Relaxed structures from a DFT study of HfBr4 adsorbed on Si0.5Ge0.5(100)-(2×1), with one H on each dimer atom

They can include metastable forms and reference structures, such as a clean host or a free molecule. Learned potentials proposed many of the starting structures, and made any amorphous part.

A slab (Br4Ge28H24HfSi28), relaxed in r2SCAN+rVV10 with the first 32 atoms held:
85
Lattice="11.0667 0 0 0 11.0667 0 0 0 32" pbc="T T F"
H 3.598 0.842 5.015
H 9.121 0.841 5.006
H 4.704 1.916 5.021
H 10.257 1.954 5.036
H 0.807 3.582 5.037
H 6.372 3.599 5.017
H 1.93 4.685 5.029
H 7.483 4.721 5.046
H 9.133 6.326 5.044
H 3.584 6.371 5
H 4.724 7.489 5.036
H 10.237 7.505 5.044
H 0.831 9.102 5.049
H 6.342 9.119 5.042
H 1.928 10.234 5.017
H 7.467 10.225 5.018
Ge 2.767 0 5.959
Ge 8.3 0 5.959
Si 0 2.767 5.959
Ge 5.533 2.767 5.959
Ge 2.767 5.533 5.959
Si 8.3 5.533 5.959
Si 0 8.3 5.959
Si 5.533 8.3 5.959
Si 1.383 1.383 7.343
Ge 6.917 1.383 7.343
Si 4.15 4.15 7.343
Ge 9.683 4.15 7.343
Si 1.383 6.917 7.343
Si 6.917 6.917 7.343
Ge 4.15 9.683 7.343
Ge 9.683 9.683 7.343
Si 2.725 2.807 8.674
Si 0.05 5.513 8.703
Ge 5.533 5.532 8.72
Ge 2.752 8.28 8.743
Si 8.26 8.306 8.688
Si 5.55 11.048 8.715
Ge 11.063 0.044 8.761
Ge 8.335 2.736 8.787
Ge 4.118 1.387 9.985
Ge 9.667 6.903 9.985
Si 1.365 4.124 10.134
Si 6.934 4.159 10.055
Si 1.391 9.701 10.06
Si 9.714 1.392 10.234
Ge 4.163 6.921 10.218
Ge 6.914 9.674 10.17
Si 8.279 5.543 11.345
Ge 5.544 2.769 11.366
Ge 11.053 8.322 11.374
Si 2.764 11.062 11.354
Si 0.031 2.761 11.581
Ge 2.728 5.49 11.607
Si 5.544 8.311 11.628
Ge 8.341 11.061 11.657
Si 1.459 1.295 12.834
Ge 9.628 4.24 12.838
Si 6.99 6.84 12.826
Si 4.093 9.784 12.818
Ge 4.226 4.076 12.931
Ge 1.29 6.974 12.931
Si 9.768 9.591 12.936
Ge 6.832 1.446 12.958
Si 0.542 10.549 14.04
Si 4.985 0.459 14.114
Ge 3.263 2.189 14.146
Si 6.052 5.093 14.096
Si 10.527 6.032 14.136
Ge 8.793 7.751 14.13
Ge 2.309 8.853 14.111
Ge 7.77 3.356 14.16
H 5.301 0.031 15.507
H 5.706 5.511 15.486
H 10.859 5.609 15.526
H 2.737 8.54 15.549
H 0.214 10.956 15.464
H 2.852 2.556 15.576
H 8.185 3.076 15.609
H 8.339 8.088 15.554
Br 8.361 0.124 16.294
Br 0.157 8.424 17.313
Hf 10.37 10.712 17.642
Br 0.974 1.45 17.796
Br 9.464 10.623 19.914

A slab (Br4Ge28H24HfSi28), relaxed in r2SCAN+rVV10 with the first 32 atoms held:
85
Lattice="11.0667 0 0 0 11.0667 0 0 0 32" pbc="T T F"
H 3.598 0.842 5.015
H 9.121 0.841 5.006
H 4.704 1.916 5.021
H 10.257 1.954 5.036
H 0.807 3.582 5.037
H 6.372 3.599 5.017
H 1.93 4.685 5.029
H 7.483 4.721 5.046
H 9.133 6.326 5.044
H 3.584 6.371 5
H 4.724 7.489 5.036
H 10.237 7.505 5.044
H 0.831 9.102 5.049
H 6.342 9.119 5.042
H 1.928 10.234 5.017
H 7.467 10.225 5.018
Ge 2.767 0 5.959
Ge 8.3 0 5.959
Si 0 2.767 5.959
Ge 5.533 2.767 5.959
Ge 2.767 5.533 5.959
Si 8.3 5.533 5.959
Si 0 8.3 5.959
Si 5.533 8.3 5.959
Si 1.383 1.383 7.343
Ge 6.917 1.383 7.343
Si 4.15 4.15 7.343
Ge 9.683 4.15 7.343
Si 1.383 6.917 7.343
Si 6.917 6.917 7.343
Ge 4.15 9.683 7.343
Ge 9.683 9.683 7.343
Si 2.724 2.809 8.675
Si 0.052 5.513 8.704
Ge 5.534 5.532 8.721
Ge 2.752 8.276 8.741
Si 8.26 8.302 8.689
Si 5.55 11.047 8.714
Ge 11.064 0.045 8.759
Ge 8.332 2.739 8.786
Ge 4.118 1.387 9.981
Ge 9.669 6.9 9.99
Si 1.369 4.132 10.139
Si 6.933 4.16 10.06
Si 1.394 9.7 10.054
Si 9.717 1.4 10.228
Ge 4.157 6.913 10.22
Ge 6.907 9.665 10.167
Si 2.77 11.056 11.345
Ge 5.529 2.78 11.366
Si 8.284 5.538 11.356
Ge 11.053 8.329 11.37
Si 0.043 2.765 11.58
Ge 2.732 5.488 11.631
Si 5.532 8.301 11.63
Ge 8.342 11.061 11.63
Si 1.463 1.284 12.812
Si 6.981 6.831 12.827
Si 4.082 9.774 12.822
Ge 6.83 1.438 12.92
Ge 9.632 4.226 12.861
Ge 1.303 7.005 12.943
Si 9.779 9.618 12.916
Ge 4.224 4.069 12.97
Si 5.006 0.443 14.097
Ge 3.264 2.15 14.146
Si 6.075 5.074 14.117
Si 10.499 6.089 14.091
Ge 8.761 7.803 14.11
Ge 2.272 8.905 14.133
Si 0.507 10.606 14.076
Ge 7.773 3.313 14.162
H 5.359 0.022 15.485
H 5.765 5.498 15.512
H 10.825 5.689 15.516
H 8.314 8.146 15.535
H 0.169 11.038 15.463
H 2.832 2.441 15.589
H 8.169 2.951 15.599
H 2.698 8.588 15.571
Br 2.697 5.428 16.276
Br 10.91 8.196 17.339
Hf 0.702 5.904 17.646
Br 10.109 4.088 17.81
Br 1.634 5.985 19.909
